Relaxed structures from a DFT study of Ti on Ga's site in InGaAs2 (P-4m2); In and Ga in alternate (001) planes (the real alloy is mostly random)

They can include metastable forms, forms that only their symmetry keeps from distorting, and reference structures, such as a clean host or a free molecule. Many lattices were held, and may come from another functional. Learned potentials proposed many of the starting structures, and made any amorphous part.

A supercell with the defect (108 As, 53 Ga, 54 In and 1 Ti atoms, charge +1), relaxed in r2SCAN:
216
Lattice="12.459 -12.459 0 12.459 12.459 0 0 0 17.7673" pbc="T T T"
In 8.299 -8.298 0.001
In 8.311 -0.002 0.001
In 20.759 -0.002 0.001
In 8.313 4.16 0.001
As 12.432 -10.377 1.631
As 8.302 -6.224 1.607
As 12.451 -6.218 1.607
As 16.62 -6.219 1.607
As 4.16 -2.084 1.606
As 8.309 -2.076 1.607
As 12.458 -2.071 1.607
As 16.613 -2.071 1.607
As 20.762 -2.076 1.607
As 4.177 2.082 1.633
As 8.324 2.079 1.603
As 12.461 2.079 1.606
As 16.609 2.079 1.606
As 20.745 2.079 1.603
As 8.31 6.234 1.608
As 12.458 6.228 1.606
As 16.613 6.228 1.605
As 12.452 10.375 1.606
Ga 14.535 -6.179 2.939
Ga 14.536 10.325 2.939
Ga 10.372 -6.222 2.961
Ga 6.239 -2.09 2.96
Ga 10.384 -2.077 2.961
Ga 14.535 -2.067 2.955
Ga 18.686 -2.077 2.961
Ti 2.074 2.067 2.953
Ga 6.283 2.074 2.985
Ga 10.394 2.073 2.967
Ga 14.535 2.073 2.962
Ga 18.676 2.073 2.967
Ga 22.786 2.074 2.985
Ga 6.24 6.237 2.961
Ga 10.385 6.224 2.961
Ga 14.536 6.214 2.955
Ga 18.686 6.223 2.961
Ga 10.373 10.369 2.96
As 10.374 -8.3 4.317
As 14.535 -8.298 4.279
As 6.232 -4.16 4.316
As 10.38 -4.151 4.316
As 18.691 -4.151 4.316
As 14.535 -4.137 4.319
As 2.076 -0.026 4.29
As 6.238 -0.01 4.316
As 10.385 -0.002 4.317
As 14.535 0.001 4.317
As 18.686 -0.002 4.317
As 22.833 -0.01 4.316
As 14.535 4.146 4.316
As 6.238 4.159 4.317
As 10.384 4.151 4.317
As 18.686 4.151 4.317
As 10.38 8.299 4.316
As 14.536 8.283 4.319
In 12.442 -8.305 5.93
In 4.158 -4.157 5.921
In 8.306 -4.151 5.925
In 12.455 -4.144 5.922
In 16.616 -4.144 5.922
In 4.172 0.006 5.931
In 8.316 0.001 5.933
In 12.461 0.003 5.927
In 16.61 0.003 5.927
In 20.754 0.001 5.933
In 24.899 0.006 5.931
In 4.17 4.153 5.931
In 8.316 4.158 5.933
In 12.461 4.155 5.927
In 16.61 4.155 5.927
In 20.754 4.158 5.934
In 8.306 8.308 5.925
In 12.455 8.302 5.921
As 12.464 -10.38 7.533
As 8.304 -6.224 7.534
As 12.464 -6.224 7.525
As 16.607 -6.224 7.525
As 4.149 -2.078 7.525
As 8.307 -2.077 7.534
As 12.46 -2.074 7.533
As 16.612 -2.074 7.533
As 20.764 -2.077 7.534
As 4.148 2.079 7.533
As 8.308 2.079 7.533
As 12.459 2.079 7.533
As 16.611 2.079 7.533
As 20.763 2.079 7.533
As 8.307 6.235 7.534
As 12.459 6.232 7.533
As 16.611 6.232 7.533
As 12.463 10.381 7.525
Ga 10.382 -6.235 8.882
Ga 14.535 -6.235 8.885
Ga 2.077 -2.077 8.884
Ga 6.231 -2.076 8.882
Ga 10.384 -2.08 8.887
Ga 14.536 -2.08 8.886
Ga 18.687 -2.08 8.887
Ga 2.076 2.073 8.893
Ga 6.235 2.074 8.886
Ga 10.385 2.074 8.887
Ga 14.536 2.074 8.886
Ga 18.686 2.073 8.887
Ga 22.836 2.074 8.886
Ga 6.23 6.224 8.882
Ga 10.384 6.227 8.887
Ga 14.535 6.227 8.886
Ga 18.687 6.227 8.887
Ga 10.381 10.383 8.882
As 10.384 -8.309 10.237
As 14.535 -8.308 10.239
As 6.226 -4.152 10.237
As 10.384 -4.159 10.237
As 14.536 -4.158 10.237
As 18.687 -4.159 10.237
As 2.076 -0.003 10.24
As 6.228 -0.001 10.237
As 10.382 -0.003 10.239
As 14.536 -0.003 10.238
As 18.689 -0.003 10.239
As 22.843 -0.001 10.237
As 6.228 4.15 10.237
As 10.382 4.151 10.239
As 14.535 4.151 10.238
As 18.688 4.151 10.24
As 10.385 8.307 10.237
As 14.535 8.307 10.236
In 8.307 -8.305 11.844
In 12.458 -8.303 11.845
In 4.152 -4.15 11.846
In 8.305 -4.152 11.844
In 12.459 -4.151 11.845
In 16.612 -4.151 11.845
In -0.001 0.001 11.845
In 4.154 0.001 11.845
In 8.305 0.002 11.845
In 12.46 0.003 11.845
In 16.611 0.003 11.845
In 20.766 0.002 11.845
In 4.153 4.156 11.845
In 8.305 4.154 11.844
In 12.46 4.154 11.845
In 16.611 4.154 11.845
In 8.307 8.307 11.844
In 12.46 8.309 11.846
As 12.459 -10.38 13.452
As 8.308 -6.23 13.453
As 12.46 -6.229 13.454
As 16.611 -6.229 13.454
As 4.152 -2.073 13.454
As 8.303 -2.074 13.453
As 12.458 -2.074 13.452
As 16.613 -2.074 13.452
As 20.768 -2.074 13.453
As 4.153 2.079 13.452
As 8.303 2.078 13.454
As 12.458 2.079 13.453
As 16.613 2.079 13.453
As 20.768 2.078 13.454
As 8.303 6.229 13.453
As 12.458 6.232 13.451
As 16.612 6.232 13.451
As 12.46 10.386 13.454
Ga 10.385 -10.386 14.805
Ga 10.386 -6.23 14.806
Ga 14.536 -6.227 14.804
Ga 6.227 -2.081 14.806
Ga 10.382 -2.078 14.802
Ga 14.536 -2.077 14.802
Ga 18.689 -2.078 14.802
Ga 2.076 2.072 14.797
Ga 6.227 2.073 14.805
Ga 10.382 2.074 14.804
Ga 14.536 2.073 14.804
Ga 18.689 2.073 14.804
Ga 6.226 6.228 14.807
Ga 10.382 6.225 14.802
Ga 14.535 6.223 14.802
Ga 18.689 6.225 14.802
Ga 10.385 10.378 14.806
Ga 14.535 10.374 14.804
As 10.377 -8.312 16.164
As 14.536 -8.313 16.157
As 6.232 -4.157 16.157
As 10.38 -4.154 16.157
As 14.536 -4.153 16.158
As 18.691 -4.154 16.157
As 2.076 0.002 16.158
As 6.233 0.001 16.164
As 10.382 -0.001 16.157
As 14.536 -0.002 16.158
As 18.689 -0.002 16.158
As 22.838 0 16.164
As 6.234 4.147 16.165
As 10.383 4.151 16.157
As 14.535 4.15 16.157
As 18.688 4.151 16.157
As 10.38 8.302 16.157
As 14.535 8.301 16.158
In 12.46 -8.282 17.756
In 16.61 -8.283 17.758
In 8.306 -4.151 17.764
In 12.457 -4.139 17.758
In 16.614 -4.139 17.758
In 4.152 -0.016 17.759
In 12.46 0.004 17.763
In 16.611 0.003 17.763
In 12.46 4.153 17.763
In 16.611 4.153 17.762
In 8.306 8.308 17.764
In 12.457 8.297 17.757
In 16.614 8.297 17.757
In 12.459 12.443 17.758
